Relaxed structures: amorphous Zn0.8B0.2O1.1 on GaN

The learned potential PET-MAD made the insulator by melting and quenching. DFT then relaxed each cell, the stacks only partly.

A periodic stack with two interfaces, and hydrogen caps where the channel is cut (B14Ga120H18N120O86Zn56), relaxed in r2SCAN:
414
Lattice="9.5674 5.5237 0 -9.5674 5.5237 0 0 0 49.1179" pbc="T T T"
Ga -1.594 2.773 0.018
Ga 1.574 2.809 0.044
Ga 0.045 5.5 0.01
Ga -1.528 8.292 0.026
Ga 1.648 8.313 0.033
Ga 4.798 2.787 0.051
Ga -4.753 2.765 0.281
N -4.732 4.643 0.537
N 0.001 1.85 0.64
N -1.604 4.643 0.58
N 4.779 4.645 0.627
N 0.062 7.341 0.647
N 3.228 7.344 0.637
N 6.39 7.331 0.643
N -3.158 7.366 0.636
N 3.179 1.876 0.662
N -7.932 4.63 0.663
N 1.591 4.617 0.728
N -1.571 10.135 0.657
Ga 0.005 1.838 2.582
Ga 3.185 1.85 2.592
Ga -7.973 4.612 2.589
Ga -4.774 4.634 2.578
Ga -1.598 4.617 2.556
Ga 1.593 4.605 2.623
Ga 4.782 4.614 2.568
Ga 7.976 4.606 2.581
Ga 3.179 7.348 2.608
Ga 6.394 7.344 2.611
Ga -3.183 7.362 2.574
Ga 0.005 7.359 2.588
N 0 0 3.237
N -4.784 2.762 3.237
N -1.595 2.762 3.237
N 1.595 2.762 3.237
N 4.784 2.762 3.237
N -6.378 5.524 3.237
N -3.189 5.524 3.237
N 0 5.524 3.237
N 3.189 5.524 3.237
N 6.378 5.524 3.237
N -1.595 8.286 3.237
N 1.595 8.286 3.237
Ga 0 0 5.194
Ga -4.784 2.762 5.194
Ga -1.595 2.762 5.194
Ga 1.595 2.762 5.194
Ga 4.784 2.762 5.194
Ga -6.378 5.524 5.194
Ga -3.189 5.524 5.194
Ga 0 5.524 5.194
Ga 3.189 5.524 5.194
Ga 6.378 5.524 5.194
Ga -1.595 8.286 5.194
Ga 1.595 8.286 5.194
N -3.189 1.841 5.835
N 0 1.841 5.835
N 3.189 1.841 5.835
N -7.973 4.603 5.835
N -4.784 4.603 5.835
N -1.595 4.603 5.835
N 1.595 4.603 5.835
N 4.784 4.603 5.835
N 7.973 4.603 5.835
N -3.189 7.365 5.835
N 0 7.365 5.835
N 3.189 7.365 5.835
Ga -3.189 1.841 7.791
Ga 0 1.841 7.791
Ga 3.189 1.841 7.791
Ga -7.973 4.603 7.791
Ga -4.784 4.603 7.791
Ga -1.595 4.603 7.791
Ga 1.595 4.603 7.791
Ga 4.784 4.603 7.791
Ga 7.973 4.603 7.791
Ga -3.189 7.365 7.791
Ga 0 7.365 7.791
Ga 3.189 7.365 7.791
N 0 0 8.432
N -4.784 2.762 8.432
N -1.595 2.762 8.432
N 1.595 2.762 8.432
N 4.784 2.762 8.432
N -6.378 5.524 8.432
N -3.189 5.524 8.432
N 0 5.524 8.432
N 3.189 5.524 8.432
N 6.378 5.524 8.432
N -1.595 8.286 8.432
N 1.595 8.286 8.432
Ga 0 0 10.389
Ga -4.784 2.762 10.389
Ga -1.595 2.762 10.389
Ga 1.595 2.762 10.389
Ga 4.784 2.762 10.389
Ga -6.378 5.524 10.389
Ga -3.189 5.524 10.389
Ga 0 5.524 10.389
Ga 3.189 5.524 10.389
Ga 6.378 5.524 10.389
Ga -1.595 8.286 10.389
Ga 1.595 8.286 10.389
N -3.189 1.841 11.029
N 0 1.841 11.029
N 3.189 1.841 11.029
N -7.973 4.603 11.029
N -4.784 4.603 11.029
N -1.595 4.603 11.029
N 1.595 4.603 11.029
N 4.784 4.603 11.029
N 7.973 4.603 11.029
N -3.189 7.365 11.029
N 0 7.365 11.029
N 3.189 7.365 11.029
H -3.189 1.841 12.049
H 0 1.841 12.049
H 3.189 1.841 12.049
H -7.973 4.603 12.049
H -1.595 4.603 12.049
H 4.784 4.603 12.049
H -3.189 7.365 12.049
H 0 7.365 12.049
H 3.189 7.365 12.049
H -3.189 1.841 16.009
H 0 1.841 16.009
H 3.189 1.841 16.009
H -7.973 4.603 16.009
H -1.595 4.603 16.009
H 4.784 4.603 16.009
H -3.189 7.365 16.009
H 0 7.365 16.009
H 3.189 7.365 16.009
N -3.189 1.841 17.029
N 0 1.841 17.029
N 3.189 1.841 17.029
N -7.973 4.603 17.029
N -4.784 4.603 17.029
N -1.595 4.603 17.029
N 1.595 4.603 17.029
N 4.784 4.603 17.029
N 7.973 4.603 17.029
N -3.189 7.365 17.029
N 0 7.365 17.029
N 3.189 7.365 17.029
Ga 0 0 17.669
Ga -4.784 2.762 17.669
Ga -1.595 2.762 17.669
Ga 1.595 2.762 17.669
Ga 4.784 2.762 17.669
Ga -6.378 5.524 17.669
Ga -3.189 5.524 17.669
Ga 0 5.524 17.669
Ga 3.189 5.524 17.669
Ga 6.378 5.524 17.669
Ga -1.595 8.286 17.669
Ga 1.595 8.286 17.669
N 0 0 19.626
N -4.784 2.762 19.626
N -1.595 2.762 19.626
N 1.595 2.762 19.626
N 4.784 2.762 19.626
N -6.378 5.524 19.626
N -3.189 5.524 19.626
N 0 5.524 19.626
N 3.189 5.524 19.626
N 6.378 5.524 19.626
N -1.595 8.286 19.626
N 1.595 8.286 19.626
Ga -3.189 1.841 20.266
Ga 0 1.841 20.266
Ga 3.189 1.841 20.266
Ga -7.973 4.603 20.266
Ga -4.784 4.603 20.266
Ga -1.595 4.603 20.266
Ga 1.595 4.603 20.266
Ga 4.784 4.603 20.266
Ga 7.973 4.603 20.266
Ga -3.189 7.365 20.266
Ga 0 7.365 20.266
Ga 3.189 7.365 20.266
N -3.189 1.841 22.223
N 0 1.841 22.223
N 3.189 1.841 22.223
N -7.973 4.603 22.223
N -4.784 4.603 22.223
N -1.595 4.603 22.223
N 1.595 4.603 22.223
N 4.784 4.603 22.223
N 7.973 4.603 22.223
N -3.189 7.365 22.223
N 0 7.365 22.223
N 3.189 7.365 22.223
Ga 0 0 22.863
Ga -4.784 2.762 22.863
Ga -1.595 2.762 22.863
Ga 1.595 2.762 22.863
Ga 4.784 2.762 22.863
Ga -6.378 5.524 22.863
Ga -3.189 5.524 22.863
Ga 0 5.524 22.863
Ga 3.189 5.524 22.863
Ga 6.378 5.524 22.863
Ga -1.595 8.286 22.863
Ga 1.595 8.286 22.863
N 0 0 24.82
N -4.784 2.762 24.82
N -1.595 2.762 24.82
N 1.595 2.762 24.82
N 4.784 2.762 24.82
N -6.378 5.524 24.82
N -3.189 5.524 24.82
N 0 5.524 24.82
N 3.189 5.524 24.82
N 6.378 5.524 24.82
N -1.595 8.286 24.82
N 1.595 8.286 24.82
Ga -1.608 4.602 25.44
Ga 7.974 4.603 25.448
Ga -0.005 7.377 25.442
Ga 3.187 7.369 25.447
Ga -3.192 1.842 25.466
Ga -0.003 1.837 25.464
Ga -7.971 4.607 25.487
Ga -4.788 4.601 25.473
Ga 1.595 4.593 25.463
Ga 4.787 4.595 25.461
Ga -6.37 7.36 25.5
Ga -3.193 7.371 25.475
N -0.022 1.83 27.417
N -4.802 4.581 27.422
N -1.648 4.605 27.377
N 1.572 4.561 27.433
N 4.777 4.584 27.402
N 7.963 4.599 27.369
N -3.208 7.379 27.433
N -0.028 7.386 27.38
N 3.163 7.364 27.386
N 6.364 7.364 27.426
N -6.364 7.345 27.489
N 1.589 10.127 27.453
Ga -0.048 5.532 27.926
Ga -1.607 2.775 28.02
Ga -3.234 5.539 28.037
Ga 3.188 5.517 27.99
Ga 6.381 5.503 28.016
Ga -1.615 8.315 28.049
Ga 1.568 8.27 28.024
Ga 4.75 8.259 28.047
Ga 1.579 2.698 28.055
Ga 4.794 2.779 28.145
Ga 9.536 5.508 28.076
Ga -6.378 5.491 28.151
O 6.426 5.494 29.846
O -0.175 5.621 29.753
O 3.232 5.601 29.815
O 1.445 2.571 29.943
O -1.59 2.909 29.902
O 9.402 5.433 29.891
O -3.312 5.604 29.916
O 1.528 8.173 29.911
O 4.714 8.214 29.938
O -1.642 8.371 29.922
O 4.84 2.849 30.035
O -6.243 5.359 29.988
Zn -3.305 3.753 30.557
Zn 1.531 6.326 30.589
Zn -1.717 6.494 30.63
Zn -0.053 3.848 30.663
Zn 3.09 9.14 30.747
Zn -0.005 9.217 30.725
Zn -1.434 1.044 30.78
Zn 4.929 6.372 30.797
Zn 3.209 3.868 30.901
Zn 6.44 3.857 30.911
Zn -5.011 6.567 30.94
B 1.532 1.956 31.234
O 1.388 4.701 31.645
O 2.779 1.979 31.81
O 0.394 1.704 31.944
O 6.58 6.972 31.942
O 4.272 4.968 32.135
O -1.4 6.872 32.4
O -3.297 3.749 32.474
O 2.717 8.544 32.568
O 0.485 9.416 32.572
B -2.923 2.484 32.855
O 6.879 4.174 32.866
O -4.4 6.654 32.96
Zn -2.837 7.788 33.298
B 1.604 9.027 33.283
Zn 1.291 4.67 33.486
B 3.988 4.993 33.47
Zn -5.972 7.494 33.67
Zn 0.642 1.509 33.934
Zn 3.937 7.844 33.929
Zn -0.94 9.651 33.891
Zn -3.922 4.942 33.983
O -2.571 2.159 34.115
O 3.288 3.956 34.069
Zn 6.394 5.726 34.119
Zn -0.719 6.333 34.074
O 4.446 6.053 34.219
O 0.347 3.34 34.509
O 1.08 6.169 34.596
O 1.6 9.13 34.637
O 9.075 5.793 34.846
O -5.055 3.76 34.947
O -2.189 5.184 34.888
O -1.409 8.071 34.995
O 2.405 1.549 35.104
Zn -1.502 3.416 35.203
Zn 1.978 3.377 35.685
B 8.211 6.273 35.837
O 7.075 5.514 35.996
Zn 0.285 8.503 36.066
Zn -2.448 6.602 36.211
Zn 3.127 8.972 36.198
O -1.11 1.925 36.522
Zn 1.088 5.984 36.511
O -4.257 6.971 36.675
Zn -6.626 6.535 36.873
O 1.924 7.659 36.959
O 1.478 4.235 37.315
O -0.843 6.446 37.256
O -6.315 4.796 37.6
Zn 6.235 5.125 37.739
B -4.39 7.907 37.658
Zn 0.093 2.793 37.879
O 4.477 5.766 37.896
O -0.023 9.254 37.89
O 3.854 2.613 38.086
O 1.282 1.283 38.191
O -3.317 8.619 38.166
Zn 3.184 4.521 38.452
Zn 9.506 5.521 38.465
Zn -1.482 8.105 38.492
O -4.407 3.837 38.658
B -5.456 4.709 38.684
Zn 1.378 8.105 38.825
Zn -0.621 5.473 38.905
Zn 4.543 7.387 38.877
O 7.654 5.587 39.009
O -1.063 3.692 39.204
Zn 2.718 1.58 39.589
O -5.685 5.577 39.752
O -0.296 7.143 39.784
O 2.965 8.001 39.803
Zn -2.936 3.606 39.916
B 7.4 6.496 40.029
O 6.214 7.187 40.058
O 2.492 4.962 40.242
O 1.69 2.735 40.67
B 1.622 4.102 40.835
O -1.156 1.176 40.936
Zn -0.352 2.82 41.031
Zn 2.803 6.73 41.181
O 0.475 4.517 41.524
Zn -5.181 5.048 41.559
Zn -0.28 6.484 41.605
O -3.431 4.105 41.719
O 4.355 6.239 42.319
O 1.399 7.101 42.427
Zn -4.328 2.5 42.588
O -5.377 6.513 42.766
O -5.903 3.607 42.926
O -1.66 6.481 42.883
B 4.215 5.079 42.997
O 5.277 4.267 43.291
Zn -2.736 4.985 43.339
O 2.934 4.72 43.461
Zn 6.837 5.39 43.494
O -2.82 1.761 43.614
Zn 1.871 8.587 43.597
Zn -4.607 7.874 43.788
Zn 1.154 5.938 43.988
Zn -5.867 5.228 44.15
Zn -1.387 7.877 44.128
O -1.403 9.779 44.106
B -1.764 2.349 44.3
O -1.671 3.709 44.472
Zn 0.056 10.908 44.524
B 2.647 3.935 44.597
O -7.743 4.772 44.632
O 0.451 7.523 44.803
O -0.824 1.519 44.867
O 3.301 2.82 44.886
O -4.04 5.22 44.962
O 1.595 4.511 45.308
O -3.208 7.418 45.255
B -3.432 6.123 45.79
Zn -1.382 4.276 46.355
Zn -7.842 4.621 46.62
Zn -3.046 8.943 46.645
Zn -1.507 0.933 46.675
Zn 3.177 2.094 46.679
Zn 0.235 7.397 46.679
B 1.6 4.579 46.868
O -2.874 5.657 47.005
O 0.218 5.256 47.202
O 6.565 5.326 47.2
O -1.826 2.724 47.345
O 1.608 3.182 47.335
O 2.667 5.389 47.299
O -9.459 5.556 47.261
O -6.425 5.778 47.258
O -1.391 8.181 47.343
O 1.752 8.377 47.348
O -4.721 8.286 47.376
Ga -3.138 5.604 48.927
Ga 6.392 5.477 49.032
Ga -9.54 5.516 49.09
Ga 3.156 5.489 49.05
Ga -6.374 5.584 49.08

A periodic stack with two interfaces, and hydrogen caps where the channel is cut (B14Ga120H18N120O86Zn56), relaxed in r2SCAN:
414
Lattice="9.5674 5.5237 0 -9.5674 5.5237 0 0 0 49.3685" pbc="T T T"
Ga 1.564 2.764 0.029
Ga 3.172 5.493 0.037
Ga 6.408 5.519 0.04
Ga -6.335 5.507 0.058
Ga -3.253 5.501 0.08
Ga 0.001 11.03 0.122
N -3.182 1.849 0.64
N 3.184 1.839 0.62
N -1.601 4.603 0.571
N 1.552 4.616 0.643
N 4.785 4.59 0.631
N -3.215 7.353 0.642
N -0.008 7.38 0.616
N 3.177 7.35 0.611
N -0.024 1.84 0.661
N -4.806 4.521 0.692
N -7.944 4.607 0.657
N -1.589 10.099 0.687
Ga -3.19 1.848 2.58
Ga -0.007 1.847 2.602
Ga 3.193 1.844 2.579
Ga -7.965 4.6 2.606
Ga -4.789 4.583 2.612
Ga -1.591 4.601 2.564
Ga 1.587 4.61 2.592
Ga 4.784 4.599 2.581
Ga -3.196 7.37 2.587
Ga -0.001 7.368 2.575
Ga 3.192 7.368 2.57
Ga -1.598 10.121 2.614
N 0 0 3.237
N -4.784 2.762 3.237
N -1.595 2.762 3.237
N 1.595 2.762 3.237
N 4.784 2.762 3.237
N -6.378 5.524 3.237
N -3.189 5.524 3.237
N 0 5.524 3.237
N 3.189 5.524 3.237
N 6.378 5.524 3.237
N -1.595 8.286 3.237
N 1.595 8.286 3.237
Ga 0 0 5.194
Ga -4.784 2.762 5.194
Ga -1.595 2.762 5.194
Ga 1.595 2.762 5.194
Ga 4.784 2.762 5.194
Ga -6.378 5.524 5.194
Ga -3.189 5.524 5.194
Ga 0 5.524 5.194
Ga 3.189 5.524 5.194
Ga 6.378 5.524 5.194
Ga -1.595 8.286 5.194
Ga 1.595 8.286 5.194
N -3.189 1.841 5.835
N 0 1.841 5.835
N 3.189 1.841 5.835
N -7.973 4.603 5.835
N -4.784 4.603 5.835
N -1.595 4.603 5.835
N 1.595 4.603 5.835
N 4.784 4.603 5.835
N 7.973 4.603 5.835
N -3.189 7.365 5.835
N 0 7.365 5.835
N 3.189 7.365 5.835
Ga -3.189 1.841 7.792
Ga 0 1.841 7.792
Ga 3.189 1.841 7.792
Ga -7.973 4.603 7.792
Ga -4.784 4.603 7.792
Ga -1.595 4.603 7.792
Ga 1.595 4.603 7.792
Ga 4.784 4.603 7.792
Ga 7.973 4.603 7.792
Ga -3.189 7.365 7.792
Ga 0 7.365 7.792
Ga 3.189 7.365 7.792
N 0 0 8.432
N -4.784 2.762 8.432
N -1.595 2.762 8.432
N 1.595 2.762 8.432
N 4.784 2.762 8.432
N -6.378 5.524 8.432
N -3.189 5.524 8.432
N 0 5.524 8.432
N 3.189 5.524 8.432
N 6.378 5.524 8.432
N -1.595 8.286 8.432
N 1.595 8.286 8.432
Ga 0 0 10.389
Ga -4.784 2.762 10.389
Ga -1.595 2.762 10.389
Ga 1.595 2.762 10.389
Ga 4.784 2.762 10.389
Ga -6.378 5.524 10.389
Ga -3.189 5.524 10.389
Ga 0 5.524 10.389
Ga 3.189 5.524 10.389
Ga 6.378 5.524 10.389
Ga -1.595 8.286 10.389
Ga 1.595 8.286 10.389
N -3.189 1.841 11.029
N 0 1.841 11.029
N 3.189 1.841 11.029
N -7.973 4.603 11.029
N -4.784 4.603 11.029
N -1.595 4.603 11.029
N 1.595 4.603 11.029
N 4.784 4.603 11.029
N 7.973 4.603 11.029
N -3.189 7.365 11.029
N 0 7.365 11.029
N 3.189 7.365 11.029
H -3.189 1.841 12.049
H 0 1.841 12.049
H 3.189 1.841 12.049
H -7.973 4.603 12.049
H -1.595 4.603 12.049
H 4.784 4.603 12.049
H -3.189 7.365 12.049
H 0 7.365 12.049
H 3.189 7.365 12.049
H -3.189 1.841 16.009
H 0 1.841 16.009
H 3.189 1.841 16.009
H -7.973 4.603 16.009
H -1.595 4.603 16.009
H 4.784 4.603 16.009
H -3.189 7.365 16.009
H 0 7.365 16.009
H 3.189 7.365 16.009
N -3.189 1.841 17.029
N 0 1.841 17.029
N 3.189 1.841 17.029
N -7.973 4.603 17.029
N -4.784 4.603 17.029
N -1.595 4.603 17.029
N 1.595 4.603 17.029
N 4.784 4.603 17.029
N 7.973 4.603 17.029
N -3.189 7.365 17.029
N 0 7.365 17.029
N 3.189 7.365 17.029
Ga 0 0 17.669
Ga -4.784 2.762 17.669
Ga -1.595 2.762 17.669
Ga 1.595 2.762 17.669
Ga 4.784 2.762 17.669
Ga -6.378 5.524 17.669
Ga -3.189 5.524 17.669
Ga 0 5.524 17.669
Ga 3.189 5.524 17.669
Ga 6.378 5.524 17.669
Ga -1.595 8.286 17.669
Ga 1.595 8.286 17.669
N 0 0 19.626
N -4.784 2.762 19.626
N -1.595 2.762 19.626
N 1.595 2.762 19.626
N 4.784 2.762 19.626
N -6.378 5.524 19.626
N -3.189 5.524 19.626
N 0 5.524 19.626
N 3.189 5.524 19.626
N 6.378 5.524 19.626
N -1.595 8.286 19.626
N 1.595 8.286 19.626
Ga -3.189 1.841 20.266
Ga 0 1.841 20.266
Ga 3.189 1.841 20.266
Ga -7.973 4.603 20.266
Ga -4.784 4.603 20.266
Ga -1.595 4.603 20.266
Ga 1.595 4.603 20.266
Ga 4.784 4.603 20.266
Ga 7.973 4.603 20.266
Ga -3.189 7.365 20.266
Ga 0 7.365 20.266
Ga 3.189 7.365 20.266
N -3.189 1.841 22.223
N 0 1.841 22.223
N 3.189 1.841 22.223
N -7.973 4.603 22.223
N -4.784 4.603 22.223
N -1.595 4.603 22.223
N 1.595 4.603 22.223
N 4.784 4.603 22.223
N 7.973 4.603 22.223
N -3.189 7.365 22.223
N 0 7.365 22.223
N 3.189 7.365 22.223
Ga 0 0 22.863
Ga -4.784 2.762 22.863
Ga -1.595 2.762 22.863
Ga 1.595 2.762 22.863
Ga 4.784 2.762 22.863
Ga -6.378 5.524 22.863
Ga -3.189 5.524 22.863
Ga 0 5.524 22.863
Ga 3.189 5.524 22.863
Ga 6.378 5.524 22.863
Ga -1.595 8.286 22.863
Ga 1.595 8.286 22.863
N 0 0 24.82
N -4.784 2.762 24.82
N -1.595 2.762 24.82
N 1.595 2.762 24.82
N 4.784 2.762 24.82
N -6.378 5.524 24.82
N -3.189 5.524 24.82
N 0 5.524 24.82
N 3.189 5.524 24.82
N 6.378 5.524 24.82
N -1.595 8.286 24.82
N 1.595 8.286 24.82
Ga -3.184 7.356 25.417
Ga -3.192 1.844 25.488
Ga 0.002 1.839 25.468
Ga 3.188 1.844 25.462
Ga -7.977 4.606 25.483
Ga -4.788 4.599 25.465
Ga -1.585 4.601 25.468
Ga 1.592 4.603 25.469
Ga 4.789 4.611 25.456
Ga 7.968 4.613 25.454
Ga 0.009 7.366 25.469
Ga 3.187 7.371 25.487
N -3.156 7.325 27.337
N 0.017 1.832 27.406
N 3.222 1.864 27.424
N -7.982 4.633 27.449
N -4.798 4.589 27.412
N -1.555 4.596 27.421
N 1.593 4.61 27.411
N 4.81 4.608 27.406
N 7.95 4.62 27.395
N 0.022 7.39 27.433
N -3.199 1.855 27.461
N 3.181 7.38 27.455
Ga -4.714 8.279 27.928
Ga -1.597 8.297 27.939
Ga -3.173 5.489 28.002
Ga 3.201 5.507 28.036
Ga -1.565 2.75 28.052
Ga -4.797 2.769 28.098
Ga 1.611 2.775 28.068
Ga -6.367 5.543 28.055
Ga 0.018 5.548 28.076
Ga 6.38 5.534 28.12
Ga 9.524 5.527 28.072
Ga 1.599 8.331 28.119
O -3.188 5.464 29.821
O -4.246 8.268 29.787
O -1.761 8.309 29.806
O -1.505 2.704 29.904
O 1.546 2.716 29.898
O 3.258 5.454 29.857
O 9.345 5.499 29.932
O 0.157 5.612 29.947
O -6.385 5.687 29.909
O -4.883 2.984 29.98
O 6.319 5.537 29.974
O 1.568 8.395 29.995
B -2.974 8.04 30.361
Zn 1.438 0.959 30.631
Zn 1.824 6.521 30.605
Zn 4.784 4.613 30.654
Zn 0.092 3.696 30.759
Zn -4.685 6.292 30.788
Zn -2.767 3.909 30.87
Zn 7.752 6.492 30.879
Zn 0.053 9.309 31.026
Zn -6.688 4.163 31.21
B 4.763 7.953 31.223
Zn -1.102 6.384 31.333
O -3.037 7.406 31.564
O 3.531 7.637 31.837
O -3.662 2.387 31.927
O -1.329 4.589 32.021
O -8.243 5.055 32.044
O 4.252 3.77 32.294
O -5.116 5.172 32.298
O -0.421 7.934 32.378
O 2.145 5.902 32.547
O 0.839 2.767 32.587
Zn 2.317 3.9 32.661
B 3.301 6.599 32.784
O -1.515 1.217 32.85
Zn 0.364 0.776 33.202
Zn -0.942 3.216 33.334
Zn -2.481 7.868 33.32
B 4.677 3.766 33.613
B -4.651 5.232 33.582
Zn 6.199 6.879 33.668
O 4.192 6.331 33.752
O 5.976 3.821 34.004
O -3.798 6.211 34.084
Zn 0.37 7.719 34.11
O 3.582 3.691 34.508
O -5.12 4.253 34.464
O -8.298 6.237 34.863
O -1.595 3.892 34.989
O -1.441 7.529 34.974
Zn -6.818 4.921 35.085
Zn -1.937 5.741 35.249
Zn 3.216 5.513 35.3
O 1.692 6.789 35.346
Zn 2.465 2.214 35.363
O 1.35 9.073 35.497
O 5.985 7.244 35.558
Zn -3.659 3.593 35.673
Zn -2.539 9.026 35.883
O 1.378 3.584 36.062
Zn -4.272 6.72 36.074
B 1.758 7.907 36.15
O -6.115 6.367 36.307
O 8.131 4.906 36.359
Zn 0.392 10.793 36.364
Zn -0.59 3.509 36.584
Zn 7.325 6.562 36.645
O -3.222 5.167 36.73
O -3.951 8.371 36.953
B 1.585 4.501 37.051
O 2.88 5 37.311
O 2.156 7.927 37.447
O -1.005 2.041 37.648
O 0.447 4.928 37.665
Zn 4.513 3.779 38.145
O -8.249 5.58 38.07
Zn -6.389 6.354 38.233
Zn -3.545 4.832 38.602
Zn 2.17 9.465 38.611
Zn 2.573 6.459 38.706
Zn 0.11 1.331 38.975
O -5.438 4.761 38.964
O 3.269 2.546 39.129
O 4.265 7.15 39.428
Zn -0.181 4.758 39.517
O 5.165 4.94 39.541
O -2.038 4.464 39.626
B 5.345 6.325 39.666
O 1.072 2.931 40.041
B 2.458 3.072 40.109
O 1.19 6.078 40.071
O 6.561 6.76 40.116
Zn -5.585 3.392 40.495
O 2.014 8.921 40.466
O -0.178 0.574 40.732
Zn -2.644 3.105 40.868
Zn 7.678 5.279 41.107
Zn 0.458 7.574 41.089
O 2.987 3.77 41.172
Zn 0.925 10.184 41.41
Zn 4.807 4.472 41.5
O -0.7 8.961 41.632
Zn 2.201 5.533 41.674
Zn 0.241 2.19 41.753
O -4.32 3.339 41.862
O -1.252 3.191 42.202
O 6.425 4.769 42.395
O 3.866 5.924 42.626
O 0.936 6.511 42.753
Zn 5.024 7.417 43.006
O 1.016 10.391 43.325
O 1.215 1.747 43.465
Zn -0.754 9.06 43.57
Zn -1.886 3.197 43.924
B -8.369 5.962 44.069
B 0.979 6.785 44.091
Zn 6.439 5.378 44.233
Zn 3.349 5.012 44.272
B 1.23 2.796 44.464
O 6.307 7.37 44.526
O 0.034 7.599 44.663
O 2.397 3.364 44.8
O 1.95 6.247 44.906
O -0.001 3.069 45.013
O -1.817 9.739 45.01
O 4.927 4.689 45.339
O -2.42 4.469 45.358
B -3.267 5.593 45.441
O -8.249 5.973 45.419
O -2.776 6.849 45.36
O -4.655 5.367 45.613
Zn -3.556 8.552 46.113
Zn -1.009 7.198 46.248
Zn -3.204 2.784 46.373
Zn -0.583 4.223 46.517
Zn 0.211 1.639 46.731
Zn 3.031 3.476 46.727
Zn -7.825 4.597 46.717
Zn 8.1 4.69 46.819
Zn 4.861 6 46.823
Zn 1.798 6.639 46.782
B -4.854 5.381 46.982
O -1.481 2.712 47.424
O -0.036 5.797 47.403
O 4.835 7.926 47.431
O 4.641 2.733 47.457
O -6.123 5.333 47.542
O 3.107 5.404 47.536
O -1.798 8.383 47.527
O 1.582 8.387 47.494
O 1.4 2.889 47.576
O 6.56 5.557 47.594
O 0.105 10.972 47.643
O -3.674 5.395 47.675
Ga -1.603 2.736 49.315
Ga -0.018 5.56 49.32
Ga 4.781 8.23 49.273
Ga -4.783 8.277 49.287
Ga -1.628 8.275 49.358
Ga 1.594 8.307 49.35
